Relaxed structures: P63/mmc Hf(10-11) on P63/mmc PtSb(10-11)

9 cells of Hf(10-11) on 6 of PtSb(10-11), with [5-72-3] along [1-210]; the film is strained by +1.8% and −1.5% in the plane and −0.1% along its normal. The learned potential PET-MAD placed the film on the substrate, for up to three pairs of terminations. DFT then relaxed up to 6 Å on each side of the interface, with the rest of the substrate held and the rest of the film rigid, and the same atoms of each slab alone.

The interface (Hf90Pt48Sb48), relaxed in r2SCAN+rVV10:
186
Lattice="-12.4799 0 0 0 -13.1838 0 0 0 35.84" pbc="T T F"
Sb -10.403 -11.73 6.906
Sb -6.243 -11.73 6.906
Sb -2.083 -11.73 6.906
Sb -8.323 -5.138 6.906
Sb -4.163 -5.138 6.906
Sb -0.003 -5.138 6.906
Pt -8.324 -9.967 7.363
Pt -4.164 -9.967 7.363
Pt -0.004 -9.967 7.363
Sb -10.404 -8.316 7.355
Sb -6.244 -8.316 7.355
Sb -2.084 -8.316 7.355
Pt -10.403 -3.375 7.363
Pt -6.244 -3.375 7.363
Pt -2.084 -3.375 7.363
Sb -8.324 -1.724 7.355
Sb -4.164 -1.724 7.355
Sb -0.004 -1.724 7.355
Pt -8.329 -12.448 8.636
Pt -4.169 -12.448 8.636
Pt -0.009 -12.448 8.636
Pt -10.409 -5.856 8.636
Pt -6.249 -5.856 8.636
Pt -2.089 -5.856 8.636
Sb -8.319 -10.01 9.959
Sb -4.159 -10.01 9.959
Sb 0.001 -10.01 9.959
Sb -10.399 -3.418 9.959
Sb -6.239 -3.418 9.959
Sb -2.079 -3.418 9.959
Pt -10.399 -8.206 10.128
Pt -6.239 -8.206 10.128
Pt -2.079 -8.206 10.128
Pt -8.319 -1.615 10.128
Pt -4.159 -1.615 10.128
Pt 0.001 -1.615 10.128
Sb -10.402 -12.975 10.366
Sb -6.242 -12.975 10.366
Sb -2.083 -12.975 10.366
Sb -8.322 -6.383 10.366
Sb -4.162 -6.383 10.366
Sb -0.003 -6.383 10.366
Pt -10.4 -10.53 11.674
Pt -6.24 -10.53 11.674
Pt -2.08 -10.53 11.674
Pt -8.32 -3.938 11.674
Pt -4.16 -3.938 11.674
Pt 0 -3.938 11.674
Sb -10.367 -8 12.847
Sb -4.22 -1.507 12.943
Sb -0.01 -1.44 12.913
Sb -6.128 -8.116 13.002
Sb -2.138 -8.095 12.98
Sb -8.299 -1.554 13.043
Pt -2.113 -12.865 13.092
Pt -0.031 -6.209 13.075
Pt -10.318 -12.897 13.155
Pt -6.232 -12.858 13.2
Pt -8.297 -6.285 13.205
Pt -4.156 -6.271 13.169
Sb -12.46 -11.074 13.285
Sb -8.288 -11.08 13.405
Sb -6.244 -4.484 13.434
Sb -2.119 -4.403 13.448
Sb -4.169 -10.961 13.459
Sb -10.353 -4.388 13.487
Pt -12.444 -8.449 14.569
Pt -2.134 -2.011 14.585
Pt -8.117 -8.762 14.682
Pt -6.156 -2.197 14.836
Pt -10.6 -2.051 14.777
Pt -4.054 -8.767 15.012
Sb -2.261 -12.337 15.738
Sb -12.43 -5.76 15.727
Sb -4.143 -6.187 15.829
Sb -10.399 -12.788 15.944
Sb -6.3 -12.841 15.851
Pt -12.437 -10.897 15.893
Sb -10.333 -9.133 16.047
Sb -8.209 -6.397 15.987
Pt -10.225 -4.316 16.339
Sb -1.692 -9.03 16.655
Pt -2.196 -4.422 16.67
Sb -6.345 -9.459 16.779
Sb -4.45 -2.921 16.844
Sb -0.756 -2.158 16.795
Sb -7.804 -2.924 16.919
Pt -6.199 -5.197 17.139
Pt -4.481 -11.605 17.407
Pt -10.516 -6.846 17.357
Pt -8.219 -0.135 17.563
Hf -10.541 -2.051 17.675
Pt -9.42 -10.813 17.889
Pt -4.003 -8.196 17.861
Pt -2.733 -0.596 17.942
Pt -12.301 -12.473 18.046
Pt -0.968 -6.649 18.06
Hf -11.798 -9.888 18.777
Hf -3.399 -5.702 18.805
Hf -5.287 -0.533 18.819
Hf -0.077 -4.263 18.876
Hf -2.103 -11.465 18.982
Hf -8.81 -8.483 18.964
Hf -6.198 -7.127 18.956
Hf -9.014 -5.059 18.969
Hf -7.35 -11.433 19.411
Hf -5.97 -3.828 19.427
Hf -3.016 -2.802 19.434
Hf -10.205 -12.757 19.583
Hf -4.657 -10.036 19.6
Hf -8.246 -1.827 19.624
Hf -1.869 -8.527 19.699
Hf -0.392 -1.275 19.67
Hf -11.47 -7.017 19.789
Hf -9.647 -10.404 21.324
Hf -2.812 -0.331 21.307
Hf -12.466 -12.007 21.376
Hf -4.096 -7.621 21.438
Hf -1.331 -6.057 21.357
Hf -10.947 -4.599 21.434
Hf -6.862 -9.147 21.457
Hf -5.534 -1.781 21.512
Hf -8.073 -3.509 21.674
Hf -5.367 -11.916 21.833
Hf -9.381 -7.324 21.812
Hf -6.69 -6.072 21.84
Hf -4 -4.533 21.781
Hf -1.204 -3.055 21.849
Hf -10.749 -1.59 21.757
Hf -8.18 -13.182 21.912
Hf -2.629 -10.435 21.888
Hf -12.344 -8.936 21.877
Hf -10.361 -12.482 23.864
Hf -7.588 -11.017 23.864
Hf -4.815 -9.553 23.864
Hf -2.042 -8.088 23.864
Hf -11.748 -6.623 23.864
Hf -8.975 -5.158 23.864
Hf -6.202 -3.693 23.864
Hf -3.428 -2.228 23.864
Hf -0.655 -0.763 23.864
Hf -3.321 -12.298 24.241
Hf -0.548 -10.833 24.241
Hf -10.255 -9.368 24.241
Hf -7.481 -7.903 24.241
Hf -4.708 -6.438 24.241
Hf -1.935 -4.973 24.241
Hf -11.641 -3.509 24.241
Hf -8.868 -2.044 24.241
Hf -6.095 -0.579 24.241
Hf -8.337 -12.931 26.281
Hf -5.564 -11.467 26.281
Hf -2.791 -10.002 26.281
Hf -0.017 -8.537 26.281
Hf -9.724 -7.072 26.281
Hf -6.95 -5.607 26.281
Hf -4.177 -4.142 26.281
Hf -1.404 -2.677 26.281
Hf -11.111 -1.212 26.281
Hf -1.282 -12.746 26.726
Hf -10.989 -11.282 26.726
Hf -8.215 -9.817 26.726
Hf -5.442 -8.352 26.726
Hf -2.669 -6.887 26.726
Hf -12.375 -5.422 26.726
Hf -9.602 -3.957 26.726
Hf -6.829 -2.492 26.726
Hf -4.055 -1.028 26.726
Hf -3.574 -11.85 28.64
Hf -0.8 -10.385 28.64
Hf -10.507 -8.92 28.64
Hf -7.734 -7.455 28.64
Hf -4.96 -5.99 28.64
Hf -2.187 -4.525 28.64
Hf -11.893 -3.06 28.64
Hf -9.12 -1.595 28.64
Hf -6.347 -0.131 28.64
Hf -11.739 -13.178 28.967
Hf -8.966 -11.714 28.967
Hf -6.193 -10.249 28.967
Hf -3.42 -8.784 28.967
Hf -0.646 -7.319 28.967
Hf -10.353 -5.854 28.967
Hf -7.58 -4.389 28.967
Hf -4.806 -2.925 28.967
Hf -2.033 -1.46 28.967

The strained slab of P63/mmc Hf(10-11) alone (Hf90), relaxed in r2SCAN+rVV10:
90
Lattice="-12.4799 0 0 0 -13.1838 0 0 0 23.04" pbc="T T F"
Hf -4.707 -13.02 6.595
Hf -1.934 -11.555 6.595
Hf -11.641 -10.09 6.595
Hf -8.867 -8.625 6.595
Hf -6.094 -7.16 6.595
Hf -3.321 -5.695 6.595
Hf -0.548 -4.23 6.595
Hf -10.254 -2.765 6.595
Hf -7.481 -1.3 6.595
Hf -10.114 -12.897 6.965
Hf -7.34 -11.432 6.965
Hf -4.567 -9.967 6.964
Hf -1.794 -8.502 6.965
Hf -11.5 -7.037 6.965
Hf -8.727 -5.572 6.965
Hf -5.954 -4.107 6.965
Hf -3.18 -2.642 6.965
Hf -0.407 -1.178 6.965
Hf -12.409 -11.98 8.893
Hf -9.636 -10.515 8.893
Hf -6.862 -9.05 8.893
Hf -4.089 -7.585 8.893
Hf -1.316 -6.12 8.893
Hf -11.022 -4.655 8.893
Hf -8.249 -3.191 8.893
Hf -5.476 -1.726 8.893
Hf -2.703 -0.261 8.893
Hf -5.359 -11.812 9.281
Hf -2.585 -10.347 9.281
Hf -12.292 -8.883 9.281
Hf -9.518 -7.418 9.281
Hf -6.745 -5.953 9.281
Hf -3.972 -4.488 9.281
Hf -1.199 -3.023 9.281
Hf -10.905 -1.558 9.281
Hf -8.132 -0.093 9.281
Hf -10.354 -12.477 11.332
Hf -7.58 -11.012 11.332
Hf -4.807 -9.547 11.332
Hf -2.034 -8.082 11.332
Hf -11.74 -6.617 11.332
Hf -8.967 -5.153 11.332
Hf -6.194 -3.688 11.332
Hf -3.42 -2.223 11.332
Hf -0.647 -0.758 11.332
Hf -3.314 -12.293 11.708
Hf -0.54 -10.828 11.708
Hf -10.247 -9.363 11.708
Hf -7.474 -7.898 11.708
Hf -4.7 -6.433 11.708
Hf -1.927 -4.968 11.708
Hf -11.633 -3.503 11.708
Hf -8.86 -2.038 11.708
Hf -6.087 -0.574 11.708
Hf -8.329 -12.926 13.748
Hf -5.556 -11.461 13.748
Hf -2.783 -9.996 13.748
Hf -0.01 -8.531 13.748
Hf -9.716 -7.067 13.748
Hf -6.943 -5.602 13.748
Hf -4.17 -4.137 13.748
Hf -1.396 -2.672 13.748
Hf -11.103 -1.207 13.748
Hf -1.274 -12.741 14.193
Hf -10.981 -11.276 14.193
Hf -8.208 -9.812 14.193
Hf -5.434 -8.347 14.193
Hf -2.661 -6.882 14.193
Hf -12.368 -5.417 14.193
Hf -9.594 -3.952 14.193
Hf -6.821 -2.487 14.193
Hf -4.048 -1.022 14.193
Hf -3.566 -11.844 16.107
Hf -0.793 -10.379 16.107
Hf -10.499 -8.915 16.107
Hf -7.726 -7.45 16.107
Hf -4.952 -5.985 16.107
Hf -2.179 -4.52 16.107
Hf -11.886 -3.055 16.107
Hf -9.113 -1.59 16.107
Hf -6.339 -0.125 16.107
Hf -11.732 -13.173 16.435
Hf -8.958 -11.708 16.435
Hf -6.185 -10.243 16.435
Hf -3.412 -8.779 16.435
Hf -0.638 -7.314 16.435
Hf -10.345 -5.849 16.435
Hf -7.572 -4.384 16.435
Hf -4.798 -2.919 16.435
Hf -2.025 -1.454 16.435

The interface (Hf90Pt48Sb48), relaxed in r2SCAN+rVV10:
186
Lattice="-12.4799 0 0 0 -13.1838 0 0 0 35.84" pbc="T T F"
Pt -8.319 -7.635 6.865
Pt -4.159 -7.635 6.865
Pt 0.001 -7.635 6.865
Pt -10.399 -1.043 6.865
Pt -6.239 -1.043 6.865
Pt -2.079 -1.043 6.865
Sb -10.39 -11.777 7.465
Sb -6.23 -11.777 7.465
Sb -2.07 -11.777 7.465
Sb -12.47 -5.185 7.465
Sb -8.31 -5.185 7.465
Sb -4.15 -5.185 7.465
Pt -12.469 -10.154 7.92
Pt -8.309 -10.154 7.92
Pt -4.149 -10.154 7.92
Pt -10.389 -3.562 7.92
Pt -6.229 -3.562 7.92
Pt -2.069 -3.562 7.92
Sb -10.395 -8.398 8.156
Sb -6.235 -8.398 8.156
Sb -2.075 -8.398 8.156
Sb -12.475 -1.806 8.156
Sb -8.315 -1.806 8.156
Sb -4.155 -1.806 8.156
Pt -8.331 -12.457 9.378
Pt -4.171 -12.457 9.378
Pt -0.011 -12.457 9.378
Pt -10.411 -5.865 9.378
Pt -6.251 -5.865 9.378
Pt -2.091 -5.865 9.378
Sb -12.478 -10.03 10.656
Sb -8.318 -10.03 10.656
Sb -4.158 -10.03 10.656
Sb -10.398 -3.438 10.656
Sb -6.238 -3.438 10.656
Sb -2.078 -3.438 10.656
Pt -10.399 -8.206 10.873
Pt -6.239 -8.206 10.873
Pt -2.079 -8.206 10.873
Pt -12.479 -1.614 10.873
Pt -8.319 -1.614 10.873
Pt -4.159 -1.614 10.873
Sb -10.403 -12.989 11.116
Sb -6.243 -12.989 11.116
Sb -2.083 -12.989 11.116
Sb -8.323 -6.397 11.116
Sb -4.163 -6.397 11.116
Sb -0.003 -6.397 11.116
Pt -2.082 -10.56 12.402
Pt -10.392 -10.542 12.379
Pt -6.227 -10.538 12.369
Pt -4.113 -3.998 12.406
Pt -0.034 -3.956 12.397
Pt -8.348 -3.923 12.394
Sb -8.341 -1.378 13.534
Sb -10.373 -8.029 13.591
Sb -6.163 -8.036 13.575
Sb -2.07 -7.994 13.576
Sb -4.102 -1.464 13.599
Sb -0.004 -1.48 13.633
Pt -6.276 -12.77 13.925
Pt -8.274 -6.207 13.87
Pt -2.042 -12.884 13.988
Pt -10.463 -12.753 13.987
Pt -0.026 -6.214 13.984
Sb -4.143 -11.131 14.131
Sb -0.026 -11.006 14.139
Sb -6.218 -4.418 14.133
Sb -8.331 -11.017 14.174
Pt -4.176 -6.173 14.181
Sb -10.406 -4.489 14.155
Sb -2.091 -4.416 14.232
Pt -4.116 -8.728 15.204
Pt -10.341 -2.028 15.194
Pt -6.27 -1.986 15.164
Pt -12.361 -8.659 15.325
Pt -8.23 -8.596 15.254
Pt -1.971 -2.111 15.587
Sb -8.231 -6.057 16.575
Sb -6.411 -12.842 16.766
Sb -2.109 -12.7 16.807
Sb -10.541 -12.531 16.752
Sb -0.048 -6.243 16.787
Pt -4.318 -11.162 16.934
Sb -2.056 -8.729 16.919
Sb -6.205 -9.1 16.997
Sb -4.368 -6.129 16.953
Pt -10.392 -4.545 17.044
Sb -12.216 -2.603 17.005
Sb -8.402 -2.389 17.01
Sb -4.24 -2.133 17.02
Sb -10.275 -8.925 17.075
Pt -6.2 -4.083 17.056
Pt -8.397 -10.887 17.235
Pt -0.16 -10.784 17.434
Pt -2.014 -4.49 17.768
Hf -1.757 -2.01 18.889
Hf -9.941 -6.634 18.989
Hf -8.442 -12.878 19.056
Hf -12.444 -8.366 19.127
Hf -5.935 -11.003 19.245
Hf -3 -9.936 19.211
Hf -7.123 -5.391 19.203
Hf -4.304 -4.006 19.191
Hf -11.28 -0.93 19.216
Hf -4.098 -0.131 19.175
Hf -2.509 -6.623 19.339
Hf -12.322 -4.744 19.395
Hf -6.654 -2.073 19.357
Hf -10.773 -10.926 19.467
Hf -8.204 -9.134 19.473
Hf -5.338 -7.877 19.503
Hf -9.516 -3.499 19.541
Hf -1.09 -12.263 19.567
Hf -2.128 -4.181 21.411
Hf -6.242 -12.976 21.498
Hf -0.711 -9.965 21.549
Hf -10.439 -8.578 21.506
Hf -4.837 -5.646 21.539
Hf -9.02 -1.212 21.544
Hf -3.497 -11.488 21.564
Hf -7.651 -7.032 21.563
Hf -11.813 -2.654 21.559
Hf -8.796 -11.266 21.796
Hf -0.549 -6.84 21.776
Hf -10.281 -5.386 21.814
Hf -4.692 -2.441 21.785
Hf -1.981 -1.026 21.82
Hf -11.623 -12.707 21.889
Hf -6.113 -9.769 21.917
Hf -3.332 -8.354 21.86
Hf -7.441 -3.909 21.851
Hf -1.416 -11.908 23.914
Hf -11.123 -10.443 23.914
Hf -8.35 -8.978 23.914
Hf -5.576 -7.513 23.914
Hf -2.803 -6.048 23.914
Hf -0.03 -4.583 23.914
Hf -9.736 -3.118 23.914
Hf -6.963 -1.653 23.914
Hf -4.19 -0.189 23.914
Hf -6.856 -11.723 24.291
Hf -4.083 -10.258 24.291
Hf -1.31 -8.793 24.291
Hf -11.016 -7.329 24.291
Hf -8.243 -5.864 24.291
Hf -5.47 -4.399 24.291
Hf -2.696 -2.934 24.291
Hf -12.403 -1.469 24.291
Hf -9.63 -0.004 24.291
Hf -11.872 -12.357 26.331
Hf -9.099 -10.892 26.331
Hf -6.325 -9.427 26.331
Hf -3.552 -7.962 26.331
Hf -0.779 -6.497 26.331
Hf -10.485 -5.032 26.331
Hf -7.712 -3.568 26.331
Hf -4.939 -2.103 26.331
Hf -2.166 -0.638 26.331
Hf -4.817 -12.172 26.776
Hf -2.044 -10.707 26.776
Hf -11.75 -9.242 26.776
Hf -8.977 -7.777 26.776
Hf -6.204 -6.312 26.776
Hf -3.43 -4.847 26.776
Hf -0.657 -3.383 26.776
Hf -10.364 -1.918 26.776
Hf -7.59 -0.453 26.776
Hf -9.882 -12.74 28.69
Hf -7.108 -11.275 28.69
Hf -4.335 -9.81 28.69
Hf -1.562 -8.345 28.69
Hf -11.268 -6.88 28.69
Hf -8.495 -5.415 28.69
Hf -5.722 -3.95 28.69
Hf -2.949 -2.486 28.69
Hf -0.175 -1.021 28.69
Hf -2.795 -12.604 29.017
Hf -0.021 -11.139 29.017
Hf -9.728 -9.674 29.017
Hf -6.954 -8.209 29.017
Hf -4.181 -6.744 29.017
Hf -1.408 -5.279 29.017
Hf -11.114 -3.815 29.017
Hf -8.341 -2.35 29.017
Hf -5.568 -0.885 29.017
